Relaxed structures: Pnma BeAl2O4(101) on P63mc GaN(11-20)

1 cell of BeAl2O4(101) on 2 of GaN(11-20), with [010] along [1-100]; the film is strained by +0.9% and +0.0% in the plane and −0.1% along its normal. The learned potential PET-MAD placed the film on the substrate, for up to three pairs of terminations. DFT then relaxed up to 6 Å on each side of the interface, with the rest of the substrate held and the rest of the film rigid, and the same atoms of each slab alone.

The interface (40 Al, 20 Be, 48 Ga, 48 N and 80 O atoms), relaxed in r2SCAN+rVV10:
236
Lattice="0 5.512 0 -10.3655 0 0 0 0 51.84" pbc="T T F"
N -7.115 0.934 6.526
N -1.933 0.934 6.526
N -9.708 4.575 6.527
N -4.525 4.575 6.527
Ga -5.309 0.725 6.755
Ga -0.126 0.725 6.755
Ga -7.901 4.783 6.753
Ga -2.718 4.783 6.753
N -9.723 1.835 8.114
N -4.54 1.835 8.114
Ga -7.774 1.857 8.075
Ga -2.591 1.857 8.075
N -7.133 3.675 8.113
Ga -5.184 3.653 8.074
N -1.95 3.675 8.113
Ga -0.002 3.653 8.074
N -7.143 0.927 9.703
Ga -5.188 0.911 9.731
N -1.96 0.927 9.703
Ga -0.005 0.911 9.731
N -9.734 4.583 9.703
Ga -7.779 4.6 9.73
N -4.551 4.583 9.703
Ga -2.597 4.6 9.73
N -9.727 1.837 11.297
Ga -7.774 1.837 11.297
N -4.544 1.837 11.297
Ga -2.592 1.837 11.297
N -7.135 3.675 11.297
Ga -5.183 3.675 11.297
N -1.953 3.675 11.297
Ga 0 3.675 11.297
N -7.135 0.919 12.889
Ga -5.183 0.919 12.889
N -1.953 0.919 12.889
Ga 0 0.919 12.889
N -9.727 4.593 12.889
Ga -7.774 4.593 12.889
N -4.544 4.593 12.889
Ga -2.592 4.593 12.889
N -9.727 1.837 14.48
Ga -7.774 1.837 14.48
N -4.544 1.837 14.48
Ga -2.592 1.837 14.48
N -7.135 3.675 14.48
Ga -5.183 3.675 14.48
N -1.953 3.675 14.48
Ga 0 3.675 14.48
N -7.135 0.919 16.071
Ga -5.183 0.919 16.071
N -1.953 0.919 16.071
Ga 0 0.919 16.071
N -9.727 4.593 16.071
Ga -7.774 4.593 16.071
N -4.544 4.593 16.071
Ga -2.592 4.593 16.071
N -9.727 1.837 17.662
Ga -7.774 1.837 17.662
N -4.544 1.837 17.662
Ga -2.592 1.837 17.662
N -7.135 3.675 17.662
Ga -5.183 3.675 17.662
N -1.953 3.675 17.662
Ga 0 3.675 17.662
Ga -10.362 0.905 19.226
N -7.129 0.904 19.238
Ga -5.183 0.91 19.234
N -1.946 0.908 19.224
N -9.726 4.583 19.265
Ga -7.774 4.58 19.275
N -4.552 4.585 19.277
Ga -2.596 4.59 19.258
N -9.719 1.839 20.77
Ga -7.78 1.839 20.787
N -4.537 1.843 20.791
Ga -2.594 1.862 20.759
Ga -10.362 3.672 20.877
N -7.136 3.675 20.902
Ga -5.176 3.679 20.904
N -1.963 3.699 20.862
Ga -10.358 0.903 22.37
N -7.075 0.899 22.399
Ga -5.133 0.913 22.385
N -1.927 0.933 22.352
N -9.717 4.614 22.473
Ga -7.789 4.611 22.516
N -4.576 4.586 22.546
Ga -2.61 4.652 22.494
Ga -2.571 2.163 23.626
Ga -7.919 2.004 23.657
N -9.699 1.92 23.764
N -4.387 1.933 23.806
Ga -0.028 3.63 24.064
N -1.891 3.803 24.065
N -7.246 3.68 24.195
Ga -5.305 3.673 24.241
Be -4.575 1.129 25.213
O -5.297 5.226 25.593
Be -7.968 3.771 25.77
O -5.495 2.214 25.933
O -9.679 3.765 25.936
O -10.246 0.934 26.175
O -3.325 0.966 26.486
Al -6.684 0.977 26.55
Al -1.584 0.915 26.675
O -7.747 5.046 26.845
O -7.814 2.391 26.877
O -3.275 3.673 26.934
Al -9.654 2.337 27.213
Al -4.39 5.017 27.277
Al -9.624 5.099 27.25
Al -4.409 2.349 27.398
O -1.14 2.252 27.829
O -1.14 5.134 27.844
O -5.519 0.868 27.939
O -5.528 3.7 28.154
O -9.251 3.707 28.5
Al -7.338 3.674 28.472
Al -2.178 3.695 28.452
O -9.499 0.943 28.635
Be -0.738 0.941 28.829
O -3.555 2.389 29.085
O -3.54 4.993 29.063
Be -6.254 0.903 29.307
Be -4.491 3.714 29.463
O -7.218 2.205 29.665
O -7.229 5.147 29.676
Be -9.908 3.69 29.967
O -1.22 3.686 30.073
O -1.483 0.931 30.176
Al -8.638 0.93 30.284
Al -3.44 0.927 30.259
O -5.263 0.929 30.607
O -5.152 3.686 30.879
O -9.635 2.395 30.992
O -9.63 4.975 30.992
Al -6.319 2.308 31.366
Al -1.137 2.307 31.367
Al -6.319 5.064 31.368
Al -1.135 5.063 31.367
O -3.002 2.218 31.74
O -3.006 5.152 31.741
O -7.484 0.93 31.855
O -7.373 3.685 32.127
Al -3.995 3.684 32.431
Al -9.198 3.686 32.477
O -0.77 3.687 32.575
Be -2.733 0.923 32.728
O -1.053 0.931 32.666
O -5.42 2.395 33.043
O -5.415 4.974 33.044
Be -8.172 0.93 33.255
Be -6.344 3.683 33.469
O -9.097 2.218 33.678
O -9.102 5.152 33.68
Be -1.418 3.69 33.995
O -3.381 0.927 34.148
O -3.098 3.681 34.057
Al -5.319 0.928 34.246
Al -0.157 0.929 34.292
O -7.143 0.929 34.596
O -7.033 3.686 34.868
O -1.15 2.395 34.982
O -1.145 4.975 34.982
Al -8.199 2.308 35.356
Al -3.017 2.307 35.356
Al -8.2 5.064 35.358
Al -3.016 5.063 35.356
O -4.882 2.218 35.73
O -4.887 5.152 35.73
O -9.364 0.93 35.845
O -9.254 3.685 36.117
Al -5.875 3.684 36.421
Al -0.713 3.686 36.467
O -2.651 3.687 36.565
Be -4.614 0.923 36.718
O -2.933 0.931 36.656
O -7.301 2.395 37.033
O -7.295 4.974 37.034
Be -10.052 0.93 37.245
Be -8.225 3.683 37.459
O -0.612 2.218 37.668
O -0.617 5.152 37.67
O -4.978 3.681 38.047
Be -3.298 3.69 37.985
O -5.262 0.927 38.137
Al -7.2 0.928 38.236
Al -2.038 0.929 38.282
O -9.024 0.929 38.586
O -8.913 3.686 38.858
O -3.03 2.395 38.972
O -3.026 4.975 38.972
Al -10.08 2.308 39.346
Al -4.898 2.307 39.346
Al -10.08 5.064 39.347
Al -4.896 5.063 39.346
O -6.763 2.218 39.72
O -6.768 5.152 39.72
O -0.879 0.93 39.835
O -0.769 3.685 40.106
Al -7.759 3.684 40.425
O -4.543 3.685 40.533
Al -2.589 3.684 40.468
O -4.811 0.928 40.642
Be -6.491 0.928 40.728
O -9.182 2.405 41.034
O -9.183 4.963 41.034
Be -1.545 0.929 41.256
Be -10.156 3.684 41.418
O -2.477 2.229 41.658
O -2.476 5.141 41.659
Be -5.274 3.686 41.88
O -6.886 3.685 42.075
Al -9.065 0.926 42.174
O -7.174 0.93 42.157
Al -3.842 0.929 42.264
O -0.494 0.929 42.573
O -0.522 3.685 42.792
O -4.883 2.383 42.875
O -4.883 4.988 42.876
Al -1.595 2.237 43.419
Al -1.594 5.135 43.419
Al -6.737 2.314 43.455
Al -6.737 5.06 43.454
O -2.767 0.929 43.798
O -8.633 2.278 43.839
O -8.634 5.097 43.836
Al -4.467 3.685 44.059
Al -9.768 3.687 44.251
O -2.739 3.686 44.331
Be -8.261 0.931 44.598
O -6.721 0.93 44.64
O -6.167 3.687 44.581
O -0.628 2.468 45.001
O -0.625 4.904 45.002
Be -1.468 3.687 45.325

The strained slab of Pnma BeAl2O4(101) alone (40 Al, 20 Be and 80 O atoms), relaxed in r2SCAN+rVV10:
140
Lattice="0 5.512 0 -10.3655 0 0 0 0 33.6" pbc="T T F"
Be -4.557 0.929 6.822
O -5.399 2.144 7.152
O -5.399 5.226 7.152
O -9.666 3.685 7.513
O -10.224 0.929 7.569
Be -8.128 3.686 7.552
O -3.286 0.929 7.824
Al -6.625 0.93 7.901
Al -1.559 0.929 8.088
O -7.757 2.342 8.32
O -7.758 5.03 8.319
O -3.264 3.685 8.353
Al -9.657 2.301 8.696
Al -4.436 2.378 8.732
Al -4.436 4.992 8.731
Al -9.657 5.07 8.697
O -1.145 2.232 9.273
O -1.145 5.138 9.273
O -5.508 0.929 9.365
O -5.535 3.685 9.579
Al -2.187 3.685 9.887
O -9.223 3.685 9.998
Al -7.329 3.685 9.978
O -9.509 0.929 10.076
Be -0.756 0.929 10.27
O -3.553 2.384 10.494
O -3.553 4.986 10.494
Be -6.239 0.928 10.736
Be -4.484 3.685 10.899
O -7.213 2.209 11.122
O -7.213 5.16 11.121
Be -9.903 3.684 11.425
O -1.22 3.685 11.511
O -1.488 0.928 11.619
Al -8.637 0.929 11.732
Al -3.442 0.929 11.688
O -5.26 0.928 12.05
O -5.15 3.685 12.322
O -9.632 2.394 12.435
O -9.627 4.974 12.436
Al -6.316 2.307 12.809
Al -1.134 2.306 12.81
Al -6.316 5.063 12.811
Al -1.132 5.062 12.81
O -2.999 2.217 13.184
O -3.004 5.151 13.184
O -7.481 0.929 13.299
O -7.371 3.684 13.57
Al -9.195 3.686 13.921
Al -3.992 3.683 13.874
O -0.767 3.686 14.019
O -1.05 0.93 14.109
Be -2.731 0.922 14.172
O -5.417 2.394 14.487
O -5.412 4.973 14.488
Be -8.169 0.929 14.698
Be -6.341 3.682 14.912
O -9.094 2.217 15.122
O -9.1 5.152 15.123
Be -1.415 3.689 15.438
O -3.095 3.68 15.5
O -3.378 0.926 15.591
Al -5.317 0.927 15.69
Al -0.154 0.928 15.736
O -7.141 0.928 16.04
O -7.03 3.685 16.312
O -1.147 2.394 16.425
O -1.143 4.974 16.425
Al -8.197 2.307 16.799
Al -3.014 2.306 16.8
Al -8.197 5.063 16.801
Al -3.013 5.062 16.8
O -4.88 2.217 17.173
O -4.884 5.151 17.174
O -9.362 0.929 17.288
O -9.251 3.684 17.56
Al -5.872 3.683 17.864
Al -0.71 3.686 17.911
O -2.648 3.686 18.009
O -2.931 0.93 18.099
Be -4.611 0.922 18.162
O -7.298 2.394 18.477
O -7.293 4.973 18.477
Be -10.05 0.929 18.688
Be -8.222 3.682 18.902
O -0.609 2.217 19.111
O -0.615 5.152 19.113
Be -3.296 3.689 19.428
O -4.975 3.68 19.49
O -5.259 0.926 19.581
Al -7.197 0.927 19.68
Al -2.035 0.928 19.726
O -9.021 0.928 20.03
O -8.911 3.685 20.302
O -3.028 2.394 20.415
O -3.023 4.974 20.415
Al -10.077 2.307 20.789
Al -4.895 2.306 20.79
Al -10.077 5.063 20.791
Al -4.894 5.062 20.79
O -6.76 2.217 21.163
O -6.765 5.151 21.164
O -0.877 0.929 21.278
O -0.766 3.684 21.55
Al -7.757 3.683 21.869
Al -2.586 3.683 21.912
O -4.54 3.684 21.976
O -4.808 0.927 22.085
Be -6.488 0.927 22.172
O -9.18 2.404 22.477
O -9.181 4.962 22.477
Be -1.542 0.928 22.699
Be -10.153 3.683 22.862
O -2.474 2.228 23.102
O -2.473 5.14 23.102
Be -5.271 3.685 23.324
O -6.884 3.684 23.518
Al -9.062 0.925 23.617
O -7.171 0.929 23.6
Al -3.839 0.928 23.707
O -0.491 0.928 24.017
O -0.519 3.684 24.235
O -4.88 2.382 24.319
O -4.88 4.987 24.319
Al -1.592 2.236 24.862
Al -6.734 2.313 24.898
Al -6.734 5.059 24.898
Al -1.591 5.134 24.862
O -2.764 0.928 25.241
O -8.63 2.277 25.282
O -8.632 5.096 25.279
Al -4.464 3.684 25.502
Al -9.765 3.686 25.695
O -2.736 3.685 25.775
Be -8.258 0.93 26.041
O -6.164 3.686 26.024
O -6.718 0.929 26.083
O -0.625 2.467 26.445
O -0.623 4.903 26.445
Be -1.465 3.686 26.768
